Relaxed structures from a DFT study of benzene adsorbed on bare Cu2O(111)

They can include metastable forms and reference structures, such as a clean host or a free molecule. Learned potentials proposed many of the starting structures, and made any amorphous part.

A slab (C6Cu64H6O32), relaxed in r2SCAN+rVV10 with the first 48 atoms held:
108
Lattice="11.9648 0 0 -5.9824 10.3618 0 0 0 30" pbc="T T F"
O 3.5 1.739 5
O 9.482 1.739 5
O 0.509 6.92 5
O 6.491 6.92 5
Cu -1.04 2.603 5.627
Cu 4.942 2.603 5.627
Cu -4.031 7.784 5.627
Cu 1.951 7.784 5.627
Cu 3.378 0.077 5.687
Cu 9.361 0.077 5.687
Cu 2.124 2.662 5.716
Cu 8.107 2.662 5.716
Cu 0.387 5.258 5.687
Cu 6.369 5.258 5.687
Cu -0.867 7.843 5.716
Cu 5.116 7.843 5.716
O 0.505 3.472 6.111
O 6.487 3.472 6.111
O -2.486 8.653 6.111
O 3.496 8.653 6.111
Cu -2.011 4.684 6.224
Cu 3.971 4.684 6.224
Cu -5.002 9.865 6.224
Cu 0.98 9.865 6.224
O -0.15 0.395 7.472
O 5.833 0.395 7.472
O -3.141 5.576 7.472
O 2.841 5.576 7.472
Cu 0.05 3.676 7.914
Cu 6.032 3.676 7.914
Cu -2.941 8.857 7.914
Cu 3.041 8.857 7.914
Cu 1.334 1.229 8.211
Cu 4.325 1.218 8.158
Cu 7.316 1.229 8.211
Cu 10.307 1.218 8.158
Cu -1.658 6.41 8.211
Cu 1.334 6.399 8.158
Cu 4.325 6.41 8.211
Cu 7.316 6.399 8.158
Cu 2.772 3.872 8.253
Cu 8.754 3.872 8.253
Cu -0.219 9.053 8.253
Cu 5.763 9.053 8.253
O 2.842 2.11 8.836
O 8.824 2.11 8.836
O -0.149 7.291 8.836
O 5.833 7.291 8.836
O -0.255 3.908 9.74
O 2.667 8.949 9.737
O -3.23 9.128 9.733
O 5.795 3.601 9.756
Cu 1.344 4.685 10.295
Cu 7.225 4.673 10.282
Cu 4.185 9.901 10.252
Cu -0.281 2.19 10.427
Cu 4.338 4.507 10.444
Cu -1.754 4.801 10.358
Cu 2.799 7.21 10.373
Cu -3.257 7.4 10.406
Cu -4.74 9.997 10.368
Cu 5.786 1.907 10.543
Cu -1.724 9.874 10.545
Cu 1.203 9.746 10.567
Cu 8.803 1.841 10.66
Cu 2.692 2.138 10.661
Cu 5.801 7.022 10.653
Cu -0.362 7.269 10.658
O 11.652 0.438 10.982
O 2.887 5.478 11.028
O 8.677 5.646 10.97
O 5.754 0.239 11.395
Cu 8.555 4.445 12.423
Cu 5.407 9.585 12.403
O 8.896 1.453 12.481
O 2.532 2.219 12.498
O 5.828 6.682 12.476
O -0.581 7.247 12.494
Cu 1.828 5.458 12.601
Cu -2.126 8.233 12.741
Cu 2.468 0.393 12.773
Cu 4.275 2.773 12.756
Cu 6.003 4.892 12.842
Cu 1.149 7.811 12.849
Cu 2.93 10 12.836
Cu 7.372 2.408 12.892
Cu 10.18 2.702 12.912
Cu 0.982 3.131 12.9
Cu -0.569 5.46 12.95
Cu 4.259 7.539 12.913
Cu 7.111 7.937 12.855
Cu 5.293 0.088 13.233
O -3.59 9.069 13.421
O 5.879 3.218 13.482
O 2.756 8.322 13.498
O -0.54 3.79 13.618
C 5.501 0.758 15.249
H 4.945 1.684 15.166
H -2.224 9.823 15.154
C -1.144 9.875 15.235
H -0.924 7.747 15.533
C -0.413 8.703 15.534
C 6.877 0.812 15.554
H 7.371 1.777 15.582
C 0.929 8.778 15.846
C 1.586 10.017 15.854
H 1.485 7.878 16.074
H 2.641 10.062 16.095

A slab (C6Cu64H6O32), relaxed in r2SCAN+rVV10 with the first 48 atoms held:
108
Lattice="11.9648 0 0 -5.9824 10.3618 0 0 0 30" pbc="T T F"
O 3.5 1.739 5
O 9.482 1.739 5
O 0.509 6.92 5
O 6.491 6.92 5
Cu -1.04 2.603 5.627
Cu 4.942 2.603 5.627
Cu -4.031 7.784 5.627
Cu 1.951 7.784 5.627
Cu 3.378 0.077 5.687
Cu 9.361 0.077 5.687
Cu 2.124 2.662 5.716
Cu 8.107 2.662 5.716
Cu 0.387 5.258 5.687
Cu 6.369 5.258 5.687
Cu -0.867 7.843 5.716
Cu 5.116 7.843 5.716
O 0.505 3.472 6.111
O 6.487 3.472 6.111
O -2.486 8.653 6.111
O 3.496 8.653 6.111
Cu -2.011 4.684 6.224
Cu 3.971 4.684 6.224
Cu -5.002 9.865 6.224
Cu 0.98 9.865 6.224
O -0.15 0.395 7.472
O 5.833 0.395 7.472
O -3.141 5.576 7.472
O 2.841 5.576 7.472
Cu 0.05 3.676 7.914
Cu 6.032 3.676 7.914
Cu -2.941 8.857 7.914
Cu 3.041 8.857 7.914
Cu 1.334 1.229 8.211
Cu 4.325 1.218 8.158
Cu 7.316 1.229 8.211
Cu 10.307 1.218 8.158
Cu -1.658 6.41 8.211
Cu 1.334 6.399 8.158
Cu 4.325 6.41 8.211
Cu 7.316 6.399 8.158
Cu 2.772 3.872 8.253
Cu 8.754 3.872 8.253
Cu -0.219 9.053 8.253
Cu 5.763 9.053 8.253
O 2.842 2.11 8.836
O 8.824 2.11 8.836
O -0.149 7.291 8.836
O 5.833 7.291 8.836
O 5.725 3.909 9.74
O -3.318 8.946 9.736
O 2.756 9.13 9.733
O -0.181 3.599 9.758
Cu -1.802 9.902 10.248
Cu 1.248 4.668 10.287
Cu 7.325 4.679 10.296
Cu 5.7 2.191 10.427
Cu -1.64 4.502 10.44
Cu 4.227 4.804 10.362
Cu -3.179 7.205 10.369
Cu 2.727 7.402 10.406
Cu 1.244 10.002 10.36
Cu -0.192 1.906 10.543
Cu 4.261 9.877 10.548
Cu -4.779 9.748 10.567
Cu 2.829 1.85 10.66
Cu 8.676 2.144 10.662
Cu -0.193 7.005 10.651
Cu 5.623 7.282 10.66
O 5.669 0.437 10.975
O -3.092 5.471 11.021
O 2.694 5.649 10.974
O 11.74 0.242 11.398
Cu 2.568 4.468 12.443
Cu -0.568 9.567 12.385
O 2.933 1.479 12.482
O 8.514 2.22 12.499
O -0.174 6.649 12.472
O 5.403 7.281 12.498
Cu 7.813 5.492 12.592
Cu 8.433 0.387 12.743
Cu 3.851 8.256 12.749
Cu 10.258 2.743 12.793
Cu 1.109 7.907 12.839
Cu -3.033 10.019 12.81
Cu 1.402 2.415 12.899
Cu 4.213 2.734 12.907
Cu 6.974 3.153 12.894
Cu 0.012 4.864 12.855
Cu -1.734 7.528 12.903
Cu 7.13 7.835 12.861
Cu 5.421 5.496 12.956
Cu 11.213 0.126 13.227
O 2.352 9.064 13.393
O -0.101 3.192 13.509
O -3.219 8.348 13.483
O 5.457 3.823 13.616
H -0.132 1.674 15.148
H 9.667 0.412 15.188
C -0.132 0.593 15.243
C 4.63 10.244 15.243
H 1.999 0.459 15.549
C 4.628 8.865 15.55
C -4.919 10.273 15.539
H 3.683 8.336 15.572
C -4.941 8.925 15.845
C 5.813 8.221 15.851
H 5.807 7.164 16.092
H -4.016 8.41 16.066

A slab (C6Cu64H6O32), relaxed in r2SCAN+rVV10 with the first 48 atoms held:
108
Lattice="11.9648 0 0 -5.9824 10.3618 0 0 0 30" pbc="T T F"
O 3.5 1.739 5
O 9.482 1.739 5
O 0.509 6.92 5
O 6.491 6.92 5
Cu -1.04 2.603 5.627
Cu 4.942 2.603 5.627
Cu -4.031 7.784 5.627
Cu 1.951 7.784 5.627
Cu 3.378 0.077 5.687
Cu 9.361 0.077 5.687
Cu 2.124 2.662 5.716
Cu 8.107 2.662 5.716
Cu 0.387 5.258 5.687
Cu 6.369 5.258 5.687
Cu -0.867 7.843 5.716
Cu 5.116 7.843 5.716
O 0.505 3.472 6.111
O 6.487 3.472 6.111
O -2.486 8.653 6.111
O 3.496 8.653 6.111
Cu -2.011 4.684 6.224
Cu 3.971 4.684 6.224
Cu -5.002 9.865 6.224
Cu 0.98 9.865 6.224
O -0.15 0.395 7.472
O 5.833 0.395 7.472
O -3.141 5.576 7.472
O 2.841 5.576 7.472
Cu 0.05 3.676 7.914
Cu 6.032 3.676 7.914
Cu -2.941 8.857 7.914
Cu 3.041 8.857 7.914
Cu 1.334 1.229 8.211
Cu 4.325 1.218 8.158
Cu 7.316 1.229 8.211
Cu 10.307 1.218 8.158
Cu -1.658 6.41 8.211
Cu 1.334 6.399 8.158
Cu 4.325 6.41 8.211
Cu 7.316 6.399 8.158
Cu 2.772 3.872 8.253
Cu 8.754 3.872 8.253
Cu -0.219 9.053 8.253
Cu 5.763 9.053 8.253
O 2.842 2.11 8.836
O 8.824 2.11 8.836
O -0.149 7.291 8.836
O 5.833 7.291 8.836
O 5.74 3.949 9.732
O 2.683 8.78 9.738
O -3.21 9.089 9.745
O -0.156 3.758 9.761
Cu -1.658 4.725 10.268
Cu -4.801 9.86 10.312
Cu 1.283 9.866 10.293
Cu -0.267 2.011 10.384
Cu 5.799 2.221 10.407
Cu 7.265 4.81 10.352
Cu -3.159 7.369 10.428
Cu 4.161 9.665 10.429
Cu -1.697 9.977 10.351
Cu 4.246 4.706 10.549
Cu 2.729 7.091 10.54
Cu 1.322 4.551 10.58
Cu 8.757 1.83 10.651
Cu 2.953 2.102 10.665
Cu -0.237 7.01 10.656
Cu 5.88 7.325 10.667
O 11.592 0.275 11.029
O 5.812 0.469 10.976
O -3.151 5.615 10.983
O 2.749 5.426 11.4
Cu 9.087 4.404 12.409
Cu -0.041 9.631 12.431
O 8.677 1.489 12.472
O 3.104 2.078 12.506
O -0.392 6.636 12.475
O 5.968 7.401 12.507
Cu 0.683 0.293 12.606
Cu 4.658 3.057 12.74
Cu 7.393 2.744 12.841
Cu -0.406 4.823 12.842
Cu 6.042 5.572 12.763
Cu 4.223 7.947 12.758
Cu 2.507 10.064 12.847
Cu 3.086 0.289 12.947
Cu 10.24 2.356 12.921
Cu 1.374 2.637 12.857
Cu 1.13 7.588 12.902
Cu -1.676 7.888 12.897
Cu -4.447 8.319 12.896
Cu 3.227 5.269 13.234
O 6.134 3.883 13.403
O -0.23 3.149 13.514
O 2.623 8.392 13.496
O -2.919 8.977 13.605
C 3.715 4.718 15.237
H 4.796 4.732 15.154
H 3.471 6.878 15.171
C 2.974 5.919 15.254
H 3.632 2.58 15.529
C 3.061 3.502 15.534
C 1.598 5.884 15.562
H 1.043 6.815 15.593
C 1.716 3.49 15.844
C 0.982 4.685 15.86
H 1.22 2.554 16.07
H -0.074 4.659 16.098

A slab (C6Cu64H6O32), relaxed in r2SCAN+rVV10 with the first 48 atoms held:
108
Lattice="11.9648 0 0 -5.9824 10.3618 0 0 0 30" pbc="T T F"
O 3.5 1.739 5
O 9.482 1.739 5
O 0.509 6.92 5
O 6.491 6.92 5
Cu -1.04 2.603 5.627
Cu 4.942 2.603 5.627
Cu -4.031 7.784 5.627
Cu 1.951 7.784 5.627
Cu 3.378 0.077 5.687
Cu 9.361 0.077 5.687
Cu 2.124 2.662 5.716
Cu 8.107 2.662 5.716
Cu 0.387 5.258 5.687
Cu 6.369 5.258 5.687
Cu -0.867 7.843 5.716
Cu 5.116 7.843 5.716
O 0.505 3.472 6.111
O 6.487 3.472 6.111
O -2.486 8.653 6.111
O 3.496 8.653 6.111
Cu -2.011 4.684 6.224
Cu 3.971 4.684 6.224
Cu -5.002 9.865 6.224
Cu 0.98 9.865 6.224
O -0.15 0.395 7.472
O 5.833 0.395 7.472
O -3.141 5.576 7.472
O 2.841 5.576 7.472
Cu 0.05 3.676 7.914
Cu 6.032 3.676 7.914
Cu -2.941 8.857 7.914
Cu 3.041 8.857 7.914
Cu 1.334 1.229 8.211
Cu 4.325 1.218 8.158
Cu 7.316 1.229 8.211
Cu 10.307 1.218 8.158
Cu -1.658 6.41 8.211
Cu 1.334 6.399 8.158
Cu 4.325 6.41 8.211
Cu 7.316 6.399 8.158
Cu 2.772 3.872 8.253
Cu 8.754 3.872 8.253
Cu -0.219 9.053 8.253
Cu 5.763 9.053 8.253
O 2.842 2.11 8.836
O 8.824 2.11 8.836
O -0.149 7.291 8.836
O 5.833 7.291 8.836
O 5.725 3.902 9.741
O -3.313 8.948 9.737
O 2.754 9.116 9.734
O -0.189 3.601 9.754
Cu 1.24 4.674 10.277
Cu 7.322 4.683 10.291
Cu -1.796 9.901 10.251
Cu 5.702 2.184 10.428
Cu -1.646 4.506 10.439
Cu 4.226 4.795 10.361
Cu -3.186 7.208 10.375
Cu 2.728 7.387 10.407
Cu 1.246 9.991 10.366
Cu -0.19 1.903 10.528
Cu 4.262 9.864 10.538
Cu -4.779 9.741 10.566
Cu 2.824 1.844 10.662
Cu 8.658 2.131 10.66
Cu -0.189 7.023 10.656
Cu 5.628 7.267 10.661
O 5.676 0.431 10.984
O -3.098 5.473 11.023
O 2.694 5.636 10.979
O 11.736 0.24 11.382
Cu 2.552 4.41 12.412
Cu -0.562 9.553 12.387
O 2.916 1.44 12.479
O 8.496 2.19 12.498
O -0.164 6.67 12.479
O 5.431 7.231 12.501
Cu 7.832 5.404 12.61
Cu 3.877 8.201 12.745
Cu 8.457 0.357 12.754
Cu 10.246 2.72 12.771
Cu 0.006 4.871 12.81
Cu 7.174 7.765 12.826
Cu -3.028 9.985 12.817
Cu 1.385 2.372 12.909
Cu 4.196 2.688 12.915
Cu 6.953 3.102 12.911
Cu -1.727 7.527 12.937
Cu 1.139 7.907 12.854
Cu 5.433 5.444 12.957
Cu 11.146 0.211 13.204
O 2.412 9.033 13.416
O -0.111 3.198 13.452
O -3.224 8.325 13.525
O 5.437 3.775 13.628
H 5.786 8.718 14.864
C 5.812 9.78 15.093
H 3.653 9.986 15.143
C 10.586 0.136 15.252
H -4.015 9.809 15.344
C 1.053 0.021 15.445
C 10.632 1.449 15.763
C 1.069 1.311 15.944
H 9.707 1.999 15.894
C -0.125 2.024 16.105
H 2.011 1.771 16.22
H -0.098 3.038 16.484

A slab (C6Cu64H6O32), relaxed in r2SCAN+rVV10 with the first 48 atoms held:
108
Lattice="11.9648 0 0 -5.9824 10.3618 0 0 0 30" pbc="T T F"
O 3.5 1.739 5
O 9.482 1.739 5
O 0.509 6.92 5
O 6.491 6.92 5
Cu -1.04 2.603 5.627
Cu 4.942 2.603 5.627
Cu -4.031 7.784 5.627
Cu 1.951 7.784 5.627
Cu 3.378 0.077 5.687
Cu 9.361 0.077 5.687
Cu 2.124 2.662 5.716
Cu 8.107 2.662 5.716
Cu 0.387 5.258 5.687
Cu 6.369 5.258 5.687
Cu -0.867 7.843 5.716
Cu 5.116 7.843 5.716
O 0.505 3.472 6.111
O 6.487 3.472 6.111
O -2.486 8.653 6.111
O 3.496 8.653 6.111
Cu -2.011 4.684 6.224
Cu 3.971 4.684 6.224
Cu -5.002 9.865 6.224
Cu 0.98 9.865 6.224
O -0.15 0.395 7.472
O 5.833 0.395 7.472
O -3.141 5.576 7.472
O 2.841 5.576 7.472
Cu 0.05 3.676 7.914
Cu 6.032 3.676 7.914
Cu -2.941 8.857 7.914
Cu 3.041 8.857 7.914
Cu 1.334 1.229 8.211
Cu 4.325 1.218 8.158
Cu 7.316 1.229 8.211
Cu 10.307 1.218 8.158
Cu -1.658 6.41 8.211
Cu 1.334 6.399 8.158
Cu 4.325 6.41 8.211
Cu 7.316 6.399 8.158
Cu 2.772 3.872 8.253
Cu 8.754 3.872 8.253
Cu -0.219 9.053 8.253
Cu 5.763 9.053 8.253
O 2.842 2.11 8.836
O 8.824 2.11 8.836
O -0.149 7.291 8.836
O 5.833 7.291 8.836
O 5.723 3.907 9.741
O -3.323 8.946 9.735
O 2.756 9.128 9.732
O -0.18 3.595 9.757
Cu -1.805 9.905 10.241
Cu 1.249 4.666 10.284
Cu 7.324 4.676 10.297
Cu 5.699 2.189 10.428
Cu -1.64 4.499 10.437
Cu 4.227 4.804 10.363
Cu -3.18 7.205 10.365
Cu 2.726 7.399 10.403
Cu 1.243 10.003 10.354
Cu -0.191 1.903 10.543
Cu 4.26 9.878 10.545
Cu -0.204 6.989 10.649
Cu -4.783 9.747 10.571
Cu 2.832 1.848 10.66
Cu 8.676 2.153 10.662
Cu 5.621 7.292 10.662
O 5.668 0.434 10.974
O -3.092 5.469 11.016
O 2.693 5.647 10.975
O 11.736 0.242 11.402
Cu 2.56 4.461 12.44
Cu -0.575 9.54 12.362
O 2.944 1.472 12.48
O 8.514 2.232 12.5
O -0.186 6.615 12.47
O 5.4 7.3 12.501
Cu 7.814 5.509 12.587
Cu 8.428 0.396 12.726
Cu 3.842 8.264 12.749
Cu 10.262 2.736 12.805
Cu 1.095 7.882 12.814
Cu -3.024 10.011 12.802
Cu 1.411 2.4 12.903
Cu 4.217 2.738 12.899
Cu 6.973 3.166 12.889
Cu 0.011 4.834 12.866
Cu -1.738 7.508 12.905
Cu 7.13 7.842 12.868
Cu 5.422 5.513 12.954
Cu 11.163 0.155 13.224
O 2.32 9.066 13.347
O -0.094 3.162 13.527
O -3.213 8.344 13.489
O 5.454 3.837 13.605
H 0.125 1.553 15.135
C -0.069 0.49 15.226
H 9.736 0.723 15.228
C 10.562 0.02 15.259
C -4.999 9.956 15.487
H -3.976 10.313 15.468
H 3.302 8.686 15.624
C 4.327 9.029 15.577
C 5.378 8.171 15.841
C 6.699 8.631 15.785
H -4.446 7.952 15.981
H 5.179 7.134 16.085

A slab (C6Cu64H6O32), relaxed in r2SCAN+rVV10 with the first 48 atoms held:
108
Lattice="11.9648 0 0 -5.9824 10.3618 0 0 0 30" pbc="T T F"
O 3.5 1.739 5
O 9.482 1.739 5
O 0.509 6.92 5
O 6.491 6.92 5
Cu -1.04 2.603 5.627
Cu 4.942 2.603 5.627
Cu -4.031 7.784 5.627
Cu 1.951 7.784 5.627
Cu 3.378 0.077 5.687
Cu 9.361 0.077 5.687
Cu 2.124 2.662 5.716
Cu 8.107 2.662 5.716
Cu 0.387 5.258 5.687
Cu 6.369 5.258 5.687
Cu -0.867 7.843 5.716
Cu 5.116 7.843 5.716
O 0.505 3.472 6.111
O 6.487 3.472 6.111
O -2.486 8.653 6.111
O 3.496 8.653 6.111
Cu -2.011 4.684 6.224
Cu 3.971 4.684 6.224
Cu -5.002 9.865 6.224
Cu 0.98 9.865 6.224
O -0.15 0.395 7.472
O 5.833 0.395 7.472
O -3.141 5.576 7.472
O 2.841 5.576 7.472
Cu 0.05 3.676 7.914
Cu 6.032 3.676 7.914
Cu -2.941 8.857 7.914
Cu 3.041 8.857 7.914
Cu 1.334 1.229 8.211
Cu 4.325 1.218 8.158
Cu 7.316 1.229 8.211
Cu 10.307 1.218 8.158
Cu -1.658 6.41 8.211
Cu 1.334 6.399 8.158
Cu 4.325 6.41 8.211
Cu 7.316 6.399 8.158
Cu 2.772 3.872 8.253
Cu 8.754 3.872 8.253
Cu -0.219 9.053 8.253
Cu 5.763 9.053 8.253
O 2.842 2.11 8.836
O 8.824 2.11 8.836
O -0.149 7.291 8.836
O 5.833 7.291 8.836
O 5.715 3.916 9.738
O -3.307 8.949 9.739
O 2.736 9.132 9.728
O -0.175 3.609 9.759
Cu 1.252 4.677 10.294
Cu 7.319 4.678 10.293
Cu -1.795 9.911 10.254
Cu 5.696 2.202 10.433
Cu -1.638 4.505 10.444
Cu 4.22 4.811 10.368
Cu -3.178 7.208 10.374
Cu 2.713 7.408 10.406
Cu 1.234 10.011 10.366
Cu -0.188 1.91 10.528
Cu 4.247 9.879 10.524
Cu -4.773 9.751 10.561
Cu 2.828 1.86 10.66
Cu 8.665 2.157 10.66
Cu -0.221 7.01 10.654
Cu 5.607 7.301 10.658
O 5.668 0.452 10.991
O -3.097 5.468 11.014
O 2.691 5.661 10.985
O 11.73 0.24 11.362
Cu -0.587 9.591 12.405
O 2.932 1.518 12.486
O 8.511 2.249 12.497
Cu 2.549 4.51 12.474
O -0.224 6.669 12.481
O 5.387 7.324 12.494
Cu 7.8 5.534 12.576
Cu 8.459 0.413 12.746
Cu 10.262 2.772 12.766
Cu 1.084 7.915 12.82
Cu 7.125 7.87 12.83
Cu 3.841 8.286 12.782
Cu -3.036 10.062 12.825
Cu 1.399 2.443 12.919
Cu 4.211 2.778 12.905
Cu 6.972 3.187 12.884
Cu -0.004 4.885 12.865
Cu -1.772 7.567 12.93
Cu 5.413 5.541 12.959
Cu 11.168 0.275 13.193
O 2.324 9.081 13.364
O -0.107 3.209 13.523
O -3.252 8.403 13.518
O 5.459 3.865 13.609
H 1.108 0.402 14.918
C -5.827 10.279 15.117
H -0.957 1.774 15.178
C 10.945 0.693 15.258
H 7.032 8.339 15.386
C 6.114 8.912 15.448
C 9.766 0.078 15.721
H 8.867 0.671 15.838
C 4.938 8.328 15.887
C 3.772 9.091 16.021
H 4.923 7.274 16.14
H 2.856 8.623 16.355

A slab (C6Cu64H6O32), relaxed in r2SCAN+rVV10 with the first 48 atoms held:
108
Lattice="11.9648 0 0 -5.9824 10.3618 0 0 0 30" pbc="T T F"
O 3.5 1.739 5
O 9.482 1.739 5
O 0.509 6.92 5
O 6.491 6.92 5
Cu -1.04 2.603 5.627
Cu 4.942 2.603 5.627
Cu -4.031 7.784 5.627
Cu 1.951 7.784 5.627
Cu 3.378 0.077 5.687
Cu 9.361 0.077 5.687
Cu 2.124 2.662 5.716
Cu 8.107 2.662 5.716
Cu 0.387 5.258 5.687
Cu 6.369 5.258 5.687
Cu -0.867 7.843 5.716
Cu 5.116 7.843 5.716
O 0.505 3.472 6.111
O 6.487 3.472 6.111
O -2.486 8.653 6.111
O 3.496 8.653 6.111
Cu -2.011 4.684 6.224
Cu 3.971 4.684 6.224
Cu -5.002 9.865 6.224
Cu 0.98 9.865 6.224
O -0.15 0.395 7.472
O 5.833 0.395 7.472
O -3.141 5.576 7.472
O 2.841 5.576 7.472
Cu 0.05 3.676 7.914
Cu 6.032 3.676 7.914
Cu -2.941 8.857 7.914
Cu 3.041 8.857 7.914
Cu 1.334 1.229 8.211
Cu 4.325 1.218 8.158
Cu 7.316 1.229 8.211
Cu 10.307 1.218 8.158
Cu -1.658 6.41 8.211
Cu 1.334 6.399 8.158
Cu 4.325 6.41 8.211
Cu 7.316 6.399 8.158
Cu 2.772 3.872 8.253
Cu 8.754 3.872 8.253
Cu -0.219 9.053 8.253
Cu 5.763 9.053 8.253
O 2.842 2.11 8.836
O 8.824 2.11 8.836
O -0.149 7.291 8.836
O 5.833 7.291 8.836
O 5.724 3.905 9.74
O -3.317 8.947 9.737
O 2.751 9.129 9.732
O -0.186 3.601 9.756
Cu 1.242 4.672 10.284
Cu 7.324 4.68 10.293
Cu -1.798 9.899 10.251
Cu 5.699 2.188 10.428
Cu -1.644 4.505 10.445
Cu 4.226 4.801 10.358
Cu -3.182 7.207 10.373
Cu 2.722 7.4 10.404
Cu 1.241 9.998 10.367
Cu -0.196 1.907 10.545
Cu 4.256 9.876 10.544
Cu -4.78 9.745 10.567
Cu 2.821 1.84 10.66
Cu 8.675 2.14 10.661
Cu -0.19 7.018 10.652
Cu 5.614 7.269 10.658
O 5.668 0.436 10.983
O -3.097 5.474 11.026
O 2.692 5.648 10.97
O 11.736 0.239 11.395
Cu 2.571 4.455 12.431
Cu -0.588 9.59 12.409
O 2.914 1.459 12.481
O 8.515 2.224 12.498
O -0.17 6.681 12.476
O 5.385 7.252 12.493
Cu 7.799 5.473 12.593
Cu 3.839 8.238 12.74
Cu 8.444 0.397 12.768
Cu 10.259 2.772 12.759
Cu 0.016 4.892 12.844
Cu 7.115 7.819 12.85
Cu -3.061 10.005 12.834
Cu 1.391 2.413 12.893
Cu 4.197 2.709 12.91
Cu 6.966 3.137 12.896
Cu 5.404 5.466 12.949
Cu -1.739 7.542 12.91
Cu 1.113 7.937 12.854
Cu 11.266 0.079 13.23
O 2.374 9.073 13.416
O -0.103 3.218 13.487
O -3.241 8.328 13.495
O 5.444 3.796 13.617
C 11.503 0.74 15.246
H 10.982 1.687 15.163
H 3.73 9.869 15.153
C 4.812 9.882 15.233
H 4.951 7.747 15.531
C 5.498 8.684 15.531
C 0.916 0.742 15.551
H 1.446 1.687 15.579
C 6.843 8.708 15.841
C -4.419 9.921 15.851
H 7.362 7.785 16.069
H -3.362 9.923 16.089

A slab (C6Cu64H6O32), relaxed in r2SCAN+rVV10 with the first 48 atoms held:
108
Lattice="11.9648 0 0 -5.9824 10.3618 0 0 0 30" pbc="T T F"
O 3.5 1.739 5
O 9.482 1.739 5
O 0.509 6.92 5
O 6.491 6.92 5
Cu -1.04 2.603 5.627
Cu 4.942 2.603 5.627
Cu -4.031 7.784 5.627
Cu 1.951 7.784 5.627
Cu 3.378 0.077 5.687
Cu 9.361 0.077 5.687
Cu 2.124 2.662 5.716
Cu 8.107 2.662 5.716
Cu 0.387 5.258 5.687
Cu 6.369 5.258 5.687
Cu -0.867 7.843 5.716
Cu 5.116 7.843 5.716
O 0.505 3.472 6.111
O 6.487 3.472 6.111
O -2.486 8.653 6.111
O 3.496 8.653 6.111
Cu -2.011 4.684 6.224
Cu 3.971 4.684 6.224
Cu -5.002 9.865 6.224
Cu 0.98 9.865 6.224
O -0.15 0.395 7.472
O 5.833 0.395 7.472
O -3.141 5.576 7.472
O 2.841 5.576 7.472
Cu 0.05 3.676 7.914
Cu 6.032 3.676 7.914
Cu -2.941 8.857 7.914
Cu 3.041 8.857 7.914
Cu 1.334 1.229 8.211
Cu 4.325 1.218 8.158
Cu 7.316 1.229 8.211
Cu 10.307 1.218 8.158
Cu -1.658 6.41 8.211
Cu 1.334 6.399 8.158
Cu 4.325 6.41 8.211
Cu 7.316 6.399 8.158
Cu 2.772 3.872 8.253
Cu 8.754 3.872 8.253
Cu -0.219 9.053 8.253
Cu 5.763 9.053 8.253
O 2.842 2.11 8.836
O 8.824 2.11 8.836
O -0.149 7.291 8.836
O 5.833 7.291 8.836
O 5.72 3.914 9.739
O -3.31 8.946 9.738
O 2.746 9.124 9.731
O -0.174 3.6 9.759
Cu -1.798 9.91 10.249
Cu 1.255 4.667 10.289
Cu 7.323 4.678 10.294
Cu 5.7 2.198 10.432
Cu -1.637 4.497 10.441
Cu 4.225 4.806 10.368
Cu -3.177 7.205 10.371
Cu 2.721 7.398 10.406
Cu 1.241 10.007 10.358
Cu -0.186 1.903 10.534
Cu 4.255 9.874 10.528
Cu -4.774 9.745 10.567
Cu 2.833 1.857 10.661
Cu 8.662 2.15 10.66
Cu -0.202 6.991 10.652
Cu 5.617 7.299 10.66
O 5.671 0.445 10.982
O -3.091 5.466 11.014
O 2.694 5.651 10.985
O 11.734 0.237 11.376
Cu -0.553 9.547 12.369
O 2.942 1.503 12.484
O 8.501 2.231 12.497
Cu 2.545 4.486 12.464
O -0.185 6.616 12.476
O 5.412 7.319 12.499
Cu 7.813 5.51 12.583
Cu 8.452 0.393 12.738
Cu 10.253 2.745 12.776
Cu 1.108 7.877 12.818
Cu 7.154 7.856 12.828
Cu 3.859 8.27 12.78
Cu -3.007 10.044 12.805
Cu 1.403 2.418 12.918
Cu 4.216 2.767 12.905
Cu 6.967 3.174 12.89
Cu 0.004 4.832 12.878
Cu -1.729 7.526 12.911
Cu 5.428 5.536 12.963
Cu 11.142 0.243 13.201
O 2.335 9.06 13.356
O -0.113 3.157 13.538
O -3.203 8.376 13.484
O 5.457 3.86 13.613
H 0.991 0.707 14.941
C 0.15 0.044 15.125
H 10.673 1.657 15.215
C 10.814 0.582 15.274
H -4.591 8.661 15.359
C 6.366 9.054 15.434
C 3.791 10.113 15.731
H 8.778 0.159 15.852
C 5.322 8.253 15.866
C 4.035 8.781 16.008
H 5.507 7.211 16.101
H 3.223 8.145 16.34
